Relaxed surfaces of TlGaTi4O10 (I4/m)

Miller indices refer to the conventional cell with roughly a = 10.2 Å, c = 14.9 Å. A slab's termination, or an adsorbate's site, needn't be the most stable one. Unless it was free, the lattice is the bulk crystal's, which may come from another functional.

A (110) slab (8 Ga, 80 O, 32 Ti and 8 Tl atoms), relaxed in r2SCAN:
128
Lattice="10.3215 0 0 -0.2529 10.3184 0 0 0 29.1169" pbc="T T F"
Tl 5.314 5.367 7.64
O 10.076 3.971 7.702
Tl 0.797 9.441 7.694
O 1.821 1.808 7.763
O 7.914 6.029 7.751
O 5.797 8.035 7.76
O 3.643 10.126 7.751
Ti 9.341 5.356 8.647
Ti 5.108 9.449 8.642
Ti 1.175 3.29 8.7
Ti 3.316 1.308 8.769
Ga 7.388 7.57 8.766
O 5.249 1.132 9.336
O 9.272 7.361 9.338
O 7.117 9.427 9.321
O 3.096 3.185 9.351
O 0.999 5.256 9.358
O 3.697 5.908 9.948
O 1.576 7.957 9.948
O 7.905 1.771 9.962
O 5.811 3.839 9.952
O 9.796 10.008 9.968
O 2.478 0.413 10.098
O 0.358 2.498 10.094
O 8.562 4.556 10.1
O 4.345 8.673 10.113
O 6.472 6.628 10.152
Ti 6.155 2.112 10.604
Ti 1.961 6.203 10.581
Ti 8.264 0 10.662
Ga 4.001 4.107 10.77
Ti 10.063 8.223 10.794
Ga 0.86 0.881 11.158
Ti 9.044 2.909 11.237
Ti 6.951 5.038 11.19
Ti 4.877 7.069 11.188
Ti 2.684 9.092 11.261
O 8.469 8.692 11.727
O 6.649 0.453 11.754
O 4.554 2.509 11.783
O 2.402 4.619 11.789
O 0.301 6.651 11.776
O 9.429 1.234 11.961
O 7.35 3.288 11.977
O 5.224 5.352 11.978
O 3.106 7.424 11.984
O 0.994 9.442 11.977
O 1.86 1.903 12.449
O 10.036 3.926 12.489
O 7.913 5.965 12.496
O 5.764 8.054 12.501
O 3.679 10.129 12.489
Ti 3.654 1.649 13.18
Ti 1.566 3.686 13.164
Ga 7.593 7.79 13.212
Ti 5.588 9.939 13.224
Ti 9.777 5.814 13.255
O 5.338 1.213 14.129
O 3.202 3.281 14.129
O 1.08 5.361 14.141
O 9.297 7.383 14.156
O 7.149 9.479 14.158
Tl 8.721 1.558 14.536
Tl 6.246 3.958 14.561
Tl 3.822 6.361 14.556
Tl 1.347 8.76 14.581
O 2.919 0.839 14.959
O 0.772 2.936 14.961
O 8.989 4.957 14.976
O 6.866 7.037 14.988
O 4.731 9.106 14.987
Ti 4.481 0.379 15.893
Ga 2.475 2.528 15.905
Ti 0.291 4.504 15.862
Ti 6.415 8.669 15.937
Ti 8.503 6.632 15.952
O 6.39 0.189 16.627
O 4.305 2.264 16.616
O 2.156 4.354 16.621
O 0.033 6.393 16.628
O 8.209 8.415 16.668
O 9.075 0.876 17.14
O 6.962 2.894 17.133
O 4.845 4.967 17.139
O 2.719 7.03 17.14
O 0.64 9.084 17.156
O 9.767 3.667 17.341
O 7.667 5.699 17.328
O 5.515 7.809 17.334
O 1.599 1.626 17.39
O 3.42 9.865 17.363
Ti 7.385 1.227 17.856
Ti 5.192 3.25 17.929
Ti 3.118 5.281 17.927
Ti 1.025 7.41 17.879
Ga 9.208 9.437 17.959
Ti 0.005 2.095 18.323
Ga 6.067 6.212 18.347
Ti 2.058 0 18.455
Ti 8.108 4.115 18.536
Ti 3.913 8.206 18.513
O 5.724 1.645 19.004
O 3.596 3.69 18.965
O 1.506 5.763 19.017
O 9.711 7.82 19.023
O 7.591 9.906 19.019
O 0.273 0.311 19.149
O 8.493 2.361 19.169
O 6.371 4.41 19.169
O 4.258 6.479 19.165
O 2.164 8.547 19.155
O 2.951 0.892 19.796
O 0.796 2.958 19.779
O 9.069 5.063 19.759
O 6.972 7.133 19.766
O 4.82 9.187 19.781
Ti 6.753 9.01 20.348
Ga 2.681 2.749 20.351
Ti 8.894 7.028 20.417
Ti 4.961 0.87 20.475
Ti 0.728 4.963 20.47
O 6.426 0.193 21.366
Tl 9.271 0.878 21.423
O 4.271 2.283 21.357
O 2.154 4.29 21.366
O -0.008 6.348 21.415
O 8.248 8.511 21.354
Tl 4.755 4.951 21.477

A (110) slab (8 Ga, 80 O, 32 Ti and 8 Tl atoms), relaxed in r2SCAN with the first 49 atoms held:
128
Lattice="10.3215 0 0 -0.2529 10.3184 0 0 0 28.7634" pbc="T T F"
O 8.556 8.769 11.809
O 6.735 0.544 11.86
O 9.496 1.3 11.932
O 4.642 2.604 11.885
O 2.49 4.704 11.885
O 5.302 5.433 11.942
O 0.378 6.746 11.86
O 1.067 9.525 11.932
O 7.424 3.353 11.953
O 3.17 7.504 11.953
O 1.92 1.968 12.393
O 10.097 3.989 12.442
O 3.741 10.192 12.442
O 7.977 6.023 12.455
O 5.825 8.122 12.455
Ti 3.665 1.672 13.19
Ti 1.582 3.705 13.19
Ga 7.622 7.811 13.217
Ti 9.796 5.836 13.26
Ti 5.594 9.936 13.26
O 5.342 1.218 14.182
O 3.207 3.286 14.176
O 1.087 5.37 14.182
O 9.307 7.392 14.205
O 7.161 9.485 14.205
Tl 8.726 1.557 14.558
Tl 6.253 3.97 14.558
Tl 3.815 6.349 14.558
Tl 1.343 8.761 14.558
O 2.907 0.833 14.912
O 0.762 2.927 14.912
O 8.981 4.949 14.935
O 6.862 7.032 14.941
O 4.727 9.1 14.935
Ti 4.474 0.382 15.857
Ga 2.447 2.508 15.9
Ti 0.272 4.482 15.857
Ti 8.487 6.614 15.927
Ti 6.404 8.647 15.927
O 6.328 0.127 16.674
O 4.243 2.196 16.661
O 2.091 4.296 16.661
O -0.029 6.329 16.674
O 8.149 8.351 16.724
O 9.002 0.794 17.185
O 6.899 2.814 17.164
O 4.767 4.885 17.175
O 2.644 6.966 17.164
O 0.573 9.019 17.185
Tl 6.5 4.108 7.577
Tl 3.948 6.599 7.577
O 1.939 1.987 7.727
O 10.144 4.034 7.727
O 8.028 6.083 7.744
O 5.885 8.175 7.744
O 3.785 10.24 7.727
Tl 9.125 1.355 7.801
Tl 1.131 9.156 7.801
Ti 9.475 5.465 8.706
Ti 5.231 9.607 8.706
Ti 3.393 1.397 8.752
Ti 1.313 3.426 8.752
Ga 7.437 7.621 8.767
O 5.311 1.221 9.398
O 3.175 3.253 9.432
O 1.091 5.339 9.398
O 9.333 7.432 9.361
O 7.201 9.512 9.361
O 2.523 0.454 10.012
O 7.948 1.818 9.952
O 0.392 2.534 10.012
O 5.881 3.871 9.959
O 8.62 4.605 10.049
O 3.726 5.974 9.959
O 1.622 7.99 9.952
O 4.392 8.731 10.049
O 9.834 10.078 9.958
O 6.529 6.691 10.124
Ti 8.302 0.037 10.839
Ti 6.195 2.164 10.773
Ga 4.082 4.184 10.847
Ti 2.011 6.246 10.773
Ti -0.166 8.301 10.839
Ga 0.926 0.949 11.139
Ti 7.019 5.126 11.196
Ti 4.953 7.143 11.196
Ti 9.114 2.985 11.26
Ti 2.761 9.185 11.26
O 9.704 3.59 17.187
O 7.58 5.641 17.179
O 5.453 7.716 17.179
O 3.351 9.789 17.187
O 1.514 1.552 17.269
Ti 7.349 1.174 17.985
Ti 5.162 3.206 18.05
Ti 3.078 5.239 18.05
Ti 0.993 7.376 17.985
Ga 9.16 9.387 18.066
Ga 6.012 6.162 18.346
Ti 2.016 0.006 18.38
Ti -0.043 2.016 18.38
Ti 8.081 4.078 18.444
Ti 3.879 8.178 18.444
O 3.556 3.645 19.028
O 0.294 0.301 19.119
O 5.714 1.632 19.099
O 8.484 2.363 19.117
O 6.366 4.384 19.101
O 1.491 5.752 19.099
O 4.227 6.471 19.101
O 9.694 7.802 19.087
O 2.154 8.539 19.117
O 7.562 9.882 19.087
O 2.954 0.892 19.647
O 0.819 2.975 19.647
O 9.051 5.041 19.613
O 4.818 9.172 19.613
O 6.953 7.126 19.653
Ti 8.798 6.951 20.438
Ti 6.733 8.966 20.438
Ti 4.868 0.752 20.516
Ga 2.673 2.739 20.458
Ti 0.632 4.885 20.516
O 8.133 8.335 21.422
O 4.087 2.033 21.467
O 1.932 4.135 21.467
O 10.153 6.209 21.466
O 5.958 10.302 21.466
